Relaxed structures: Imma Zn2SnO4(100) [spinel (110)] on I4/mmm La2O2Te(103)

2 cells of Zn2SnO4(100) on 3 of La2O2Te(103), with [01-1] along [3-3-1]; the film is strained by +3.8% and −1.1% in the plane and −1.5% along its normal. The learned potential PET-MAD placed the film on the substrate, for up to three pairs of terminations. DFT then relaxed up to 6 Å on each side of the interface, with the rest of the substrate held and the rest of the film rigid, and the same atoms of each slab alone.

The interface (42 La, 170 O, 32 Sn, 21 Te and 64 Zn atoms), relaxed in r2SCAN+rVV10:
329
Lattice="-6.1695 -8.9872 0 6.1695 -8.9872 0 0 0 57.6" pbc="T T F"
O -2.055 -13.928 6.647
O 2.058 -13.928 6.647
O 0.001 -4.941 6.647
La -0.006 -13.069 7.347
Te -2.063 -10.045 7.313
Te 2.049 -10.045 7.313
La -4.116 -7.216 7.317
La -0.003 -7.216 7.317
La 4.11 -7.216 7.317
La -2.062 -4.082 7.347
La 2.051 -4.082 7.347
Te -0.007 -1.058 7.313
O -0.001 -15.304 8.062
O -2.057 -6.317 8.062
O 2.056 -6.317 8.062
O -4.112 -7.657 9.575
O 0.001 -7.657 9.575
O 4.114 -7.657 9.575
La -4.115 -9.977 10.182
La -0.002 -9.977 10.182
La 4.111 -9.977 10.182
Te -2.056 -12.877 10.257
Te 2.057 -12.877 10.257
Te 0 -3.889 10.257
La -0.001 -15.802 10.413
La -2.058 -6.815 10.413
La 2.055 -6.815 10.413
O -2.057 -9.073 11.038
O 2.056 -9.073 11.038
O 0 -0.086 11.038
O -4.113 -10.468 12.517
O 0 -10.468 12.517
O 4.113 -10.468 12.517
La 0 -12.749 13.192
La -2.057 -3.762 13.192
La 2.057 -3.762 13.192
La -2.056 -9.599 13.338
La 2.056 -9.599 13.338
Te -4.113 -6.681 13.265
Te 0 -6.681 13.265
Te 4.113 -6.681 13.265
La 0 -0.612 13.338
O -2.057 -11.88 14.013
O 2.057 -11.88 14.013
O 0 -2.893 14.013
O 0 -13.292 15.508
O -2.057 -4.305 15.508
O 2.057 -4.305 15.508
La 0 -15.573 16.183
La -2.057 -6.586 16.183
La 2.057 -6.586 16.183
La -2.057 -12.423 16.329
La 2.057 -12.423 16.329
Te -4.113 -9.504 16.256
Te 0 -9.504 16.256
Te 4.113 -9.504 16.256
La 0 -3.435 16.329
O -2.056 -14.704 17.003
O 2.057 -14.704 17.003
O 0 -5.716 17.003
O 0 -16.115 18.499
O -2.056 -7.128 18.499
O 2.056 -7.128 18.499
Te 0 -12.328 19.247
La -2.057 -9.409 19.174
La 2.057 -9.409 19.174
Te -2.056 -3.34 19.247
Te 2.057 -3.34 19.247
La 0 -0.422 19.174
La -4.113 -6.259 19.32
La 0 -6.259 19.32
La 4.113 -6.259 19.32
O -4.113 -8.54 19.994
O 0 -8.54 19.994
O 4.113 -8.54 19.994
O -2.059 -9.883 21.504
O 2.059 -9.882 21.505
O 0 -0.924 21.511
La -2.062 -12.188 22.139
La 2.061 -12.188 22.139
Te -2.113 -6.151 22.207
Te 2.113 -6.151 22.207
La -0.001 -3.283 22.205
Te 0 -15.186 22.303
La -4.116 -9.027 22.289
La 0 -8.978 22.308
La 4.115 -9.027 22.289
O -0.001 -11.261 22.912
O -4.129 -11.296 22.953
O 4.128 -11.295 22.953
O -2.071 -12.683 24.434
O 2.069 -12.683 24.433
O -0.001 -3.743 24.518
La -2.048 -14.92 25.216
La 2.046 -14.921 25.214
La -0.001 -11.853 25.249
La -4.157 -11.888 25.261
La 4.155 -11.887 25.262
Te -2.084 -8.779 25.411
Te 2.081 -8.778 25.407
O -0.001 -14.112 25.742
Te -0.002 -17.758 25.953
O -2.132 -5.122 25.976
O 2.129 -5.123 25.978
La -0.002 -5.663 26.513
O -0.007 -3.187 27.425
O -3.077 -11.817 27.527
O 3.063 -11.819 27.525
O -0.007 -11.787 27.618
Zn -3.045 -9.687 27.552
Zn 3.031 -9.688 27.552
Zn -0.007 -17.905 28.657
O -1.417 -5.159 28.849
O 1.403 -5.158 28.848
Sn -1.53 -3.096 28.826
Sn 1.516 -3.095 28.827
O -1.525 -14.115 28.854
O 1.512 -14.115 28.855
Sn -1.541 -12.093 28.877
Sn 1.527 -12.094 28.877
O -4.521 -9.984 28.883
O 4.507 -9.985 28.881
O -1.685 -9.98 29.011
O 1.671 -9.98 29.009
Zn -0.007 -9.19 29.308
Zn -3.054 -5.989 29.281
Zn 3.04 -5.989 29.28
Zn -0.007 -14.438 30.131
O -0.007 -16.584 30.349
O -3.127 -12.086 30.286
O -0.007 -12.078 30.309
O 3.112 -12.086 30.285
Zn -0.007 -5.316 30.3
O -0.007 -3.067 30.251
Zn -3.135 -9.933 30.429
Zn 3.12 -9.933 30.428
O -3.082 -7.582 30.41
O -0.007 -7.576 30.413
O 3.068 -7.582 30.409
O -1.45 -14.524 31.779
O 1.435 -14.524 31.78
Zn -3.072 -13.371 31.836
Zn 3.057 -13.371 31.835
Zn -0.007 -10.809 31.841
O -4.553 -9.637 31.835
O -1.626 -9.636 31.838
O 1.612 -9.636 31.838
O 4.539 -9.637 31.834
Sn -4.647 -7.582 31.797
Sn -1.554 -7.58 31.831
Sn 1.54 -7.581 31.832
Sn 4.632 -7.582 31.796
O -1.461 -5.525 31.795
O 1.447 -5.525 31.795
Zn -0.007 -1.799 31.8
O -0.008 -16.549 33.214
O -3.091 -7.601 33.214
O -0.008 -7.562 33.214
O 3.078 -7.601 33.214
Zn -0.007 -14.321 33.281
O -3.092 -12.057 33.349
O -0.008 -12.093 33.349
O 3.078 -12.057 33.349
Zn -3.091 -9.829 33.281
Zn 3.079 -9.829 33.281
Zn -0.007 -5.334 33.281
O -0.008 -3.105 33.349
Zn -0.007 -17.875 34.755
O -1.458 -14.14 34.755
O 1.444 -14.14 34.755
Sn -1.549 -12.075 34.756
Sn 1.535 -12.075 34.754
O -4.543 -10.01 34.755
O -1.64 -10.011 34.755
O 1.627 -10.01 34.755
O 4.529 -10.011 34.755
Zn -0.007 -8.887 34.755
Zn -3.092 -6.275 34.754
Zn 3.078 -6.275 34.754
O -1.458 -5.152 34.755
O 1.444 -5.152 34.755
Sn -1.549 -3.088 34.756
Sn 1.535 -3.087 34.754
Zn -0.006 -14.323 36.228
O -3.093 -12.055 36.161
O -0.006 -12.095 36.161
O 3.077 -12.055 36.161
Zn -3.092 -9.828 36.228
Zn 3.077 -9.828 36.228
Zn -0.006 -5.336 36.228
O -0.006 -3.107 36.161
O -0.007 -16.551 36.297
O -3.092 -7.599 36.297
O -0.007 -7.564 36.297
O 3.077 -7.599 36.297
O -1.458 -14.504 37.702
O 1.444 -14.504 37.702
Zn -3.092 -13.381 37.702
Zn 3.078 -13.381 37.702
Zn -0.007 -10.769 37.702
O -4.543 -9.646 37.703
O -1.641 -9.646 37.702
O 1.626 -9.646 37.703
O 4.529 -9.646 37.702
Sn -4.634 -7.582 37.704
Sn -1.55 -7.581 37.702
Sn 1.535 -7.582 37.704
Sn 4.62 -7.581 37.702
O -1.458 -5.516 37.702
O 1.444 -5.517 37.702
Zn -0.007 -1.782 37.702
O -0.008 -16.549 39.108
O -3.091 -7.601 39.109
O -0.008 -7.562 39.108
O 3.078 -7.601 39.109
Zn -0.007 -14.321 39.176
O -3.092 -12.057 39.244
O -0.008 -12.093 39.244
O 3.078 -12.057 39.244
Zn -3.091 -9.829 39.176
Zn 3.079 -9.829 39.176
Zn -0.007 -5.334 39.176
O -0.008 -3.105 39.244
Zn -0.007 -17.875 40.65
O 1.444 -14.14 40.649
Sn 1.535 -12.075 40.649
O -4.543 -10.01 40.649
O -1.64 -10.011 40.65
O 1.627 -10.01 40.649
O 4.529 -10.011 40.65
Zn -0.007 -8.887 40.65
Zn -3.092 -6.275 40.649
Zn 3.078 -6.275 40.649
O 1.444 -5.152 40.649
Sn 1.535 -3.087 40.649
O -1.458 -14.14 40.65
Sn -1.549 -12.075 40.651
O -1.458 -5.152 40.65
Sn -1.549 -3.088 40.651
Zn -0.006 -14.323 42.123
O -3.093 -12.055 42.056
O -0.006 -12.095 42.056
O 3.077 -12.055 42.056
Zn -3.092 -9.828 42.123
Zn 3.077 -9.828 42.123
Zn -0.006 -5.336 42.123
O -0.006 -3.107 42.056
O -0.007 -16.551 42.191
O -3.092 -7.599 42.191
O -0.007 -7.564 42.191
O 3.077 -7.599 42.191
O -1.458 -14.504 43.597
O 1.444 -14.504 43.597
Zn -3.092 -13.381 43.597
Zn 3.078 -13.381 43.597
Zn -0.007 -10.769 43.596
O -4.543 -9.646 43.597
O -1.641 -9.646 43.596
O 1.626 -9.646 43.597
O 4.529 -9.646 43.596
Sn -4.634 -7.582 43.598
Sn -1.55 -7.581 43.596
Sn 1.535 -7.582 43.598
Sn 4.62 -7.581 43.596
O -1.458 -5.516 43.597
O 1.444 -5.517 43.597
Zn -0.007 -1.782 43.596
O -0.008 -16.549 45.003
O -3.091 -7.601 45.003
O -0.008 -7.562 45.003
O 3.078 -7.601 45.003
Zn -0.007 -14.321 45.07
O -3.092 -12.057 45.139
O -0.008 -12.093 45.139
O 3.078 -12.057 45.139
Zn -3.091 -9.829 45.07
Zn 3.079 -9.829 45.07
Zn -0.007 -5.334 45.07
O -0.008 -3.105 45.139
O -1.474 -14.134 46.547
O 1.458 -14.135 46.546
Sn -1.547 -12.063 46.53
Sn 1.533 -12.063 46.529
O -4.549 -10.008 46.541
O -1.638 -10.008 46.543
O 1.621 -10.008 46.541
O 4.531 -10.008 46.543
O -1.474 -5.147 46.547
O 1.458 -5.147 46.546
Sn -1.547 -3.076 46.53
Sn 1.533 -3.076 46.529
Zn -0.007 -17.817 46.599
Zn -0.007 -8.83 46.599
Zn -3.092 -6.339 46.563
Zn 3.078 -6.339 46.563
Zn -0.007 -14.455 47.949
O -3.093 -12.067 47.937
O -0.007 -12.096 47.934
O 3.077 -12.067 47.937
Zn -0.007 -5.468 47.949
O -0.007 -3.109 47.934
Zn -3.091 -9.822 48.119
Zn 3.078 -9.822 48.119
O -3.092 -7.53 48.134
O 3.078 -7.53 48.134
O -0.008 -16.512 48.175
O -0.008 -7.525 48.175
Zn -0.008 -10.499 49.061
Zn -3.093 -4.595 49.138
Zn 3.076 -4.595 49.138
Zn -0.007 -1.512 49.061
O -4.573 -9.664 49.435
O -1.613 -9.664 49.437
O 1.597 -9.664 49.435
O 4.556 -9.664 49.437
O -1.446 -14.386 49.524
O 1.429 -14.386 49.525
O -1.446 -5.399 49.524
O 1.429 -5.398 49.525
Sn -4.594 -7.664 49.649
Sn -1.592 -7.662 49.649
Sn 1.576 -7.664 49.649
Sn 4.578 -7.662 49.649
Zn -0.009 -14.459 50.75
Zn -0.009 -5.472 50.75
O -0.008 -16.358 50.939
O -3.093 -7.415 50.899
O -0.008 -7.37 50.939
O 3.077 -7.415 50.899

The strained slab of Imma Zn2SnO4(100) [spinel (110)] alone (128 O, 32 Sn and 64 Zn atoms), relaxed in r2SCAN+rVV10:
224
Lattice="-6.1695 -8.9872 0 6.1695 -8.9872 0 0 0 38.4" pbc="T T F"
O -3.093 -11.808 7.442
O 3.076 -11.808 7.442
O -0.008 -11.859 7.48
O -0.009 -2.872 7.479
Zn -3.093 -9.888 7.609
Zn 3.077 -9.888 7.609
Sn -1.512 -12.092 8.732
Sn 1.496 -12.092 8.732
Sn -1.512 -3.105 8.732
Sn 1.495 -3.105 8.732
O -1.492 -14.09 8.944
O 1.476 -14.09 8.944
O -4.527 -9.85 8.858
O -1.659 -9.849 8.857
O 1.643 -9.85 8.857
O 4.511 -9.849 8.857
O -1.492 -5.103 8.944
O 1.476 -5.103 8.944
Zn -0.008 -9.059 9.264
Zn -3.093 -5.944 9.348
Zn 3.076 -5.944 9.348
Zn -0.008 -0.071 9.264
O -3.093 -11.967 10.212
O -0.008 -11.96 10.243
O 3.077 -11.967 10.212
O -0.008 -2.973 10.244
Zn -0.008 -14.264 10.258
Zn -0.008 -5.277 10.258
O -0.008 -16.509 10.444
Zn -3.093 -9.908 10.427
Zn 3.077 -9.908 10.427
O -0.008 -7.521 10.444
O -3.093 -7.552 10.45
O 3.077 -7.552 10.45
O -1.466 -14.453 11.832
O 1.45 -14.454 11.832
Zn -3.093 -13.263 11.781
Zn 3.077 -13.263 11.781
Zn -0.008 -10.777 11.819
O -4.558 -9.584 11.831
O -1.627 -9.584 11.83
O 1.611 -9.584 11.831
O 4.543 -9.584 11.83
O -1.466 -5.466 11.832
O 1.45 -5.466 11.832
Zn -0.008 -1.79 11.819
Sn -4.633 -7.518 11.851
Sn -1.553 -7.518 11.85
Sn 1.537 -7.518 11.851
Sn 4.617 -7.518 11.85
O -0.009 -16.496 13.238
O -3.092 -7.548 13.239
O -0.009 -7.508 13.238
O 3.078 -7.548 13.239
Zn -0.008 -14.268 13.306
Zn -3.091 -9.776 13.306
Zn 3.078 -9.776 13.306
Zn -0.008 -5.281 13.306
O -3.092 -12.004 13.374
O -0.008 -12.039 13.374
O 3.077 -12.004 13.374
O -0.008 -3.052 13.374
Zn -0.008 -17.822 14.78
O -1.459 -14.086 14.78
O 1.444 -14.086 14.779
Sn -1.55 -12.022 14.781
Sn 1.534 -12.021 14.779
O -4.543 -9.957 14.779
O -1.641 -9.957 14.78
O 1.626 -9.957 14.779
O 4.529 -9.957 14.78
Zn -0.008 -8.834 14.78
Zn -3.092 -6.222 14.779
Zn 3.077 -6.222 14.779
O -1.459 -5.099 14.78
O 1.444 -5.099 14.779
Sn -1.55 -3.035 14.781
Sn 1.534 -3.034 14.779
O -3.093 -12.002 16.186
O -0.007 -12.041 16.186
O 3.076 -12.002 16.186
O -0.007 -3.054 16.186
O -0.008 -16.498 16.321
Zn -0.006 -14.27 16.253
Zn -3.093 -9.774 16.253
Zn 3.077 -9.774 16.253
O -3.093 -7.546 16.321
O -0.007 -7.51 16.321
O 3.077 -7.546 16.321
Zn -0.006 -5.282 16.253
O -1.459 -14.45 17.727
O 1.444 -14.451 17.727
Zn -3.093 -13.328 17.727
Zn 3.077 -13.328 17.727
Zn -0.008 -10.716 17.726
O -4.544 -9.593 17.727
O -1.641 -9.593 17.727
O 1.626 -9.593 17.727
O 4.528 -9.593 17.727
Sn -4.635 -7.529 17.728
Sn -1.55 -7.528 17.726
Sn 1.535 -7.529 17.728
Sn 4.619 -7.528 17.726
O -1.459 -5.463 17.727
O 1.444 -5.464 17.727
Zn -0.008 -1.728 17.726
O -0.009 -16.496 19.133
O -3.092 -7.548 19.134
O -0.009 -7.508 19.133
O 3.078 -7.548 19.134
Zn -0.008 -14.268 19.2
Zn -3.091 -9.776 19.2
Zn 3.078 -9.776 19.2
Zn -0.008 -5.281 19.2
O -3.092 -12.004 19.269
O -0.008 -12.039 19.269
O 3.077 -12.004 19.269
O -0.008 -3.052 19.269
Zn -0.008 -17.822 20.674
O -1.459 -14.086 20.675
O 1.444 -14.086 20.674
Sn -1.55 -12.022 20.676
Sn 1.534 -12.021 20.674
O -4.543 -9.957 20.674
O -1.641 -9.957 20.674
O 1.626 -9.957 20.674
O 4.529 -9.957 20.674
Zn -0.008 -8.834 20.674
Zn -3.092 -6.222 20.674
Zn 3.077 -6.222 20.674
O -1.459 -5.099 20.675
O 1.444 -5.099 20.674
Sn -1.55 -3.035 20.676
Sn 1.534 -3.034 20.674
Zn -0.006 -14.27 22.148
O -3.093 -12.002 22.08
O -0.007 -12.041 22.081
O 3.076 -12.002 22.08
Zn -3.093 -9.774 22.148
Zn 3.077 -9.774 22.148
Zn -0.006 -5.282 22.148
O -0.007 -3.054 22.081
O -0.008 -16.498 22.216
O -3.093 -7.546 22.216
O -0.007 -7.51 22.216
O 3.077 -7.546 22.216
O -1.459 -14.45 23.621
O 1.444 -14.451 23.622
Zn -3.093 -13.328 23.622
Zn 3.077 -13.328 23.622
Zn -0.008 -10.716 23.621
O -4.544 -9.593 23.622
O -1.641 -9.593 23.621
O 1.626 -9.593 23.622
O 4.528 -9.593 23.621
Sn -4.635 -7.529 23.623
Sn -1.55 -7.528 23.621
Sn 1.535 -7.529 23.623
Sn 4.619 -7.528 23.621
O -1.459 -5.463 23.621
O 1.444 -5.464 23.622
Zn -0.008 -1.728 23.621
O -0.009 -16.496 25.028
O -3.092 -7.548 25.028
O -0.009 -7.508 25.028
O 3.078 -7.548 25.028
Zn -0.008 -14.268 25.095
Zn -3.091 -9.776 25.095
Zn 3.078 -9.776 25.095
Zn -0.008 -5.281 25.095
O -3.092 -12.004 25.163
O -0.008 -12.039 25.163
O 3.077 -12.004 25.163
O -0.008 -3.052 25.163
Zn -0.008 -17.764 26.624
O -1.475 -14.081 26.572
O 1.457 -14.081 26.571
Sn -1.547 -12.01 26.555
Sn 1.532 -12.01 26.554
O -4.549 -9.955 26.566
O -1.639 -9.955 26.567
O 1.62 -9.955 26.566
O 4.531 -9.955 26.567
Zn -0.008 -8.777 26.624
Zn -3.092 -6.285 26.588
Zn 3.077 -6.285 26.588
O -1.475 -5.094 26.572
O 1.457 -5.094 26.571
Sn -1.547 -3.023 26.555
Sn 1.532 -3.022 26.554
Zn -0.008 -14.402 27.974
O -3.093 -12.014 27.962
O -0.007 -12.043 27.959
O 3.076 -12.014 27.962
Zn -0.008 -5.415 27.974
O -0.008 -3.055 27.959
Zn -3.092 -9.769 28.144
Zn 3.077 -9.769 28.144
O -0.009 -16.459 28.2
O -3.093 -7.476 28.159
O -0.009 -7.471 28.2
O 3.077 -7.476 28.159
Zn -0.008 -10.446 29.086
Zn -0.008 -1.459 29.086
Zn -3.094 -4.542 29.163
Zn 3.076 -4.542 29.163
O -1.447 -14.332 29.549
O 1.429 -14.332 29.549
O -4.573 -9.611 29.46
O -1.614 -9.611 29.461
O 1.596 -9.611 29.46
O 4.556 -9.611 29.461
O -1.447 -5.345 29.549
O 1.429 -5.345 29.549
Sn -4.594 -7.61 29.674
Sn -1.592 -7.609 29.673
Sn 1.575 -7.61 29.674
Sn 4.577 -7.609 29.673
Zn -0.009 -14.405 30.775
Zn -0.009 -5.418 30.775
O -3.093 -7.361 30.924
O 3.076 -7.361 30.924
O -0.009 -16.304 30.964
O -0.009 -7.317 30.964

The interface (42 La, 170 O, 32 Sn, 21 Te and 64 Zn atoms), relaxed in r2SCAN+rVV10:
329
Lattice="-6.1695 -8.9872 0 6.1695 -8.9872 0 0 0 57.6" pbc="T T F"
O -2.055 -13.928 6.543
O 2.058 -13.928 6.543
O 0.001 -4.941 6.543
La -0.006 -13.069 7.243
Te -2.063 -10.045 7.209
Te 2.049 -10.045 7.209
La -4.116 -7.216 7.213
La -0.003 -7.216 7.213
La 4.11 -7.216 7.213
La -2.062 -4.082 7.243
La 2.051 -4.082 7.243
Te -0.007 -1.058 7.209
O -0.001 -15.304 7.958
O -2.057 -6.317 7.958
O 2.056 -6.317 7.958
O -4.112 -7.657 9.471
O 0.001 -7.657 9.471
O 4.114 -7.657 9.471
La -4.115 -9.977 10.078
La -0.002 -9.977 10.078
La 4.111 -9.977 10.078
Te -2.056 -12.877 10.153
Te 2.057 -12.877 10.153
Te 0 -3.889 10.153
La -0.001 -15.802 10.309
La -2.058 -6.815 10.309
La 2.055 -6.815 10.309
O -2.057 -9.073 10.935
O 2.056 -9.073 10.935
O 0 -0.086 10.935
O -4.113 -10.468 12.414
O 0 -10.468 12.414
O 4.113 -10.468 12.414
La 0 -12.749 13.088
La -2.057 -3.762 13.088
La 2.057 -3.762 13.088
La -2.056 -9.599 13.234
La 2.056 -9.599 13.234
Te -4.113 -6.681 13.161
Te 0 -6.681 13.161
Te 4.113 -6.681 13.161
La 0 -0.612 13.234
O -2.057 -11.88 13.909
O 2.057 -11.88 13.909
O 0 -2.893 13.909
O 0 -13.292 15.404
O -2.057 -4.305 15.404
O 2.057 -4.305 15.404
La 0 -15.573 16.079
La -2.057 -6.586 16.079
La 2.057 -6.586 16.079
La -2.057 -12.423 16.225
La 2.057 -12.423 16.225
Te -4.113 -9.504 16.152
Te 0 -9.504 16.152
Te 4.113 -9.504 16.152
La 0 -3.435 16.225
O -2.056 -14.704 16.9
O 2.057 -14.704 16.9
O 0 -5.716 16.9
O 0 -16.115 18.395
O -2.056 -7.128 18.395
O 2.056 -7.128 18.395
Te 0 -12.328 19.143
La -2.057 -9.409 19.07
La 2.057 -9.409 19.07
Te -2.056 -3.34 19.143
Te 2.057 -3.34 19.143
La 0 -0.422 19.07
La -4.113 -6.259 19.216
La 0 -6.259 19.216
La 4.113 -6.259 19.216
O -4.113 -8.54 19.891
O 0 -8.54 19.891
O 4.113 -8.54 19.891
O -2.056 -9.95 21.385
O 2.042 -9.973 21.391
O 0 -0.969 21.388
La -2.056 -12.213 22.113
Te 2.047 -6.175 22.137
Te -2.052 -6.094 22.11
La 0.015 -3.222 22.1
Te -0.003 -15.149 22.188
La 2.009 -12.244 22.165
La -4.142 -9.074 22.191
La 0.02 -9.094 22.168
La 4.107 -9.095 22.21
O 4.09 -11.363 22.851
O -4.079 -11.343 22.967
O -0.033 -11.342 22.992
O 0.032 -3.718 24.422
O -2.044 -12.782 24.455
O 1.962 -12.787 24.535
Te -2.049 -8.716 24.725
La 0.045 -5.958 24.964
Te 1.992 -9.012 25.135
La 4.005 -6.108 25.072
La 1.989 -15.059 25.174
La 4.102 -11.857 25.218
Te -6.165 -8.986 25.155
La -4.031 -11.903 25.335
La -0.128 -11.891 25.381
O 2.005 -5.175 25.697
O -1.991 -5.161 25.835
O -0.042 -14.281 26.074
O -1.903 -11.036 27.033
O 4.185 -10.985 27.327
O -3.324 -7.092 27.314
O 3.924 -6.911 27.32
Sn -2.491 -9.064 27.389
Sn 3.896 -8.974 27.385
Zn -2.354 -5.45 27.699
Zn -0.605 -14.981 27.841
O -3.993 -9.318 28.669
O -1.009 -8.948 28.685
O 2.365 -8.847 28.682
O 2.279 -13.476 28.799
O -0.946 -13.279 28.786
Zn -0.993 -10.993 28.845
O 5.335 -8.993 28.783
Zn 2.289 -6.894 28.839
O 2.172 -4.775 28.834
O -1.025 -4.604 28.842
Zn -0.915 -1.964 28.953
Zn -4.197 -7.428 29.068
O 0.413 -15.461 29.634
Sn 0.657 -13.401 30.068
O 0.557 -11.344 30.1
Zn 2.197 -10.176 30.088
Sn 0.609 -4.619 30.122
Sn -2.477 -13.487 30.197
Zn -4.028 -10.41 30.247
Zn 5.132 -7.797 30.244
Zn -0.954 -7.746 30.196
O 0.688 -6.662 30.196
O 0.512 -2.553 30.154
O -2.368 -11.445 30.276
O 3.786 -11.41 30.331
O -2.67 -6.609 30.256
O 3.655 -6.55 30.319
Sn -2.49 -4.466 30.294
O 2.079 -13.555 31.619
O -0.843 -13.494 31.561
O -0.91 -4.539 31.624
O 2.135 -4.52 31.613
Zn -0.877 -11.308 31.706
Zn 2.162 -6.731 31.707
Zn -0.878 -2.349 31.736
O -4 -8.982 31.752
O -0.902 -9.042 31.775
O 2.19 -8.985 31.773
O 5.288 -9.041 31.786
Zn -3.942 -6.666 31.8
O 0.741 -15.94 33.158
Zn -0.892 -14.817 33.157
Zn 2.193 -12.205 33.158
O -2.343 -11.083 33.158
O 0.559 -11.082 33.158
O 3.826 -11.083 33.158
Sn -5.519 -9.017 33.159
Sn -2.435 -9.018 33.157
Sn 0.65 -9.017 33.159
Sn 3.735 -9.018 33.157
O -2.525 -6.953 33.157
O 0.741 -6.953 33.158
O 3.644 -6.953 33.157
Zn -0.892 -5.83 33.157
Zn 2.193 -3.218 33.158
O 0.559 -2.095 33.158
Zn -0.892 -11.265 34.631
O -3.976 -8.998 34.564
O -0.893 -9.037 34.564
O 2.193 -8.998 34.564
O 5.277 -9.037 34.564
Zn -3.976 -6.77 34.631
Zn 2.194 -6.77 34.631
Zn -0.892 -2.278 34.631
O -0.892 -13.494 34.7
O 2.193 -13.529 34.7
O -0.892 -4.506 34.7
O 2.193 -4.542 34.7
O 0.742 -15.576 36.105
Sn -2.434 -13.511 36.106
Sn 0.65 -13.512 36.105
O -2.343 -11.447 36.106
O 0.559 -11.447 36.105
O 3.826 -11.447 36.106
Zn -3.977 -10.324 36.105
Zn 2.193 -10.324 36.105
Zn -0.892 -7.712 36.105
Zn 5.277 -7.712 36.105
O -2.525 -6.588 36.105
O 0.742 -6.589 36.105
O 3.644 -6.588 36.105
Sn -2.434 -4.524 36.106
Sn 0.65 -4.524 36.105
O 0.559 -2.459 36.105
O -0.891 -13.492 37.512
O 2.192 -13.531 37.511
O -0.891 -4.505 37.512
O 2.192 -4.544 37.511
Zn -0.891 -11.263 37.579
O -3.977 -9 37.647
O -0.892 -9.035 37.647
O 2.192 -9 37.647
O 5.278 -9.035 37.647
Zn -3.977 -6.771 37.578
Zn 2.192 -6.771 37.578
Zn -0.891 -2.276 37.579
O 0.741 -15.94 39.053
Zn -0.892 -14.817 39.052
Zn 2.193 -12.205 39.053
O -2.343 -11.083 39.052
O 0.559 -11.082 39.053
O 3.826 -11.083 39.052
Sn -5.519 -9.017 39.054
Sn -2.435 -9.018 39.052
Sn 0.65 -9.017 39.054
Sn 3.735 -9.018 39.052
O -2.525 -6.953 39.052
O 0.741 -6.953 39.053
O 3.644 -6.953 39.052
Zn -0.892 -5.83 39.052
Zn 2.193 -3.218 39.053
O 0.559 -2.095 39.053
Zn -0.892 -11.265 40.526
O -3.976 -8.998 40.459
O -0.893 -9.037 40.459
O 2.193 -8.998 40.459
O 5.277 -9.037 40.459
Zn -3.976 -6.77 40.526
Zn 2.194 -6.77 40.526
Zn -0.892 -2.278 40.526
O -0.892 -13.494 40.594
O 2.193 -13.529 40.594
O -0.892 -4.506 40.594
O 2.193 -4.542 40.594
O 0.742 -15.576 42
Sn -2.434 -13.511 42.001
Sn 0.65 -13.512 41.999
O -2.343 -11.447 42
O 0.559 -11.447 41.999
O 3.826 -11.447 42
Zn -3.977 -10.324 41.999
Zn 2.193 -10.324 41.999
Zn -0.892 -7.712 42
Zn 5.277 -7.712 42
O -2.525 -6.588 42
O 0.742 -6.589 42
O 3.644 -6.588 42
Sn -2.434 -4.524 42.001
Sn 0.65 -4.524 41.999
O 0.559 -2.459 41.999
O -0.891 -13.492 43.406
O 2.192 -13.531 43.406
O -0.891 -4.505 43.406
O 2.192 -4.544 43.406
Zn -0.891 -11.263 43.473
O -3.977 -9 43.542
O -0.892 -9.035 43.542
O 2.192 -9 43.542
O 5.278 -9.035 43.542
Zn -3.977 -6.771 43.473
Zn 2.192 -6.771 43.473
Zn -0.891 -2.276 43.473
O 0.741 -15.94 44.948
Zn -0.892 -14.817 44.947
Zn 2.193 -12.205 44.947
O -2.343 -11.083 44.947
O 0.559 -11.082 44.947
O 3.826 -11.083 44.947
Sn -5.519 -9.017 44.948
Sn -2.435 -9.018 44.947
Sn 0.65 -9.017 44.948
Sn 3.735 -9.018 44.947
O -2.525 -6.953 44.947
O 0.741 -6.953 44.948
O 3.644 -6.953 44.947
Zn -0.892 -5.83 44.947
Zn 2.193 -3.218 44.947
O 0.559 -2.095 44.947
O -3.972 -8.964 46.315
O -0.899 -9.04 46.344
O 2.198 -8.964 46.315
O 5.271 -9.04 46.344
Zn -0.889 -11.325 46.379
Zn -3.957 -6.751 46.427
Zn 2.213 -6.751 46.427
Zn -0.889 -2.338 46.379
O 2.228 -13.552 46.534
O -0.937 -13.531 46.487
O 2.228 -4.565 46.534
O -0.937 -4.544 46.487
O 0.609 -11.472 47.847
Zn -3.971 -10.311 47.791
Zn 2.198 -10.311 47.791
O 0.609 -2.485 47.847
O 0.757 -15.609 47.909
Sn 0.618 -13.571 47.852
O -2.369 -11.444 47.866
O 3.801 -11.444 47.866
O 0.757 -6.622 47.909
Sn 0.618 -4.584 47.852
Sn -2.418 -13.494 48.01
Zn -0.89 -7.756 47.962
Zn 5.28 -7.756 47.962
O -2.513 -6.566 48.048
O 3.656 -6.566 48.048
Sn -2.418 -4.506 48.01
Zn -0.936 -11.002 49.162
Zn -0.936 -2.015 49.162
O -0.828 -13.216 49.28
O -3.871 -9.138 49.281
O 2.298 -9.138 49.281
O -0.828 -4.229 49.28
O 2.138 -13.531 49.357
O -0.83 -9.077 49.388
O 5.339 -9.077 49.388
Zn -3.896 -7.061 49.364
Zn 2.274 -7.061 49.364
O 2.138 -4.544 49.357
Zn 1.303 -12.286 50.386
Zn 1.303 -3.299 50.386
Sn -5.384 -9.041 50.543
Sn 0.785 -9.041 50.543
O -4.859 -7.252 51.041
O 1.311 -7.252 51.041
O 0.362 -10.928 51.082
O 0.362 -1.941 51.082
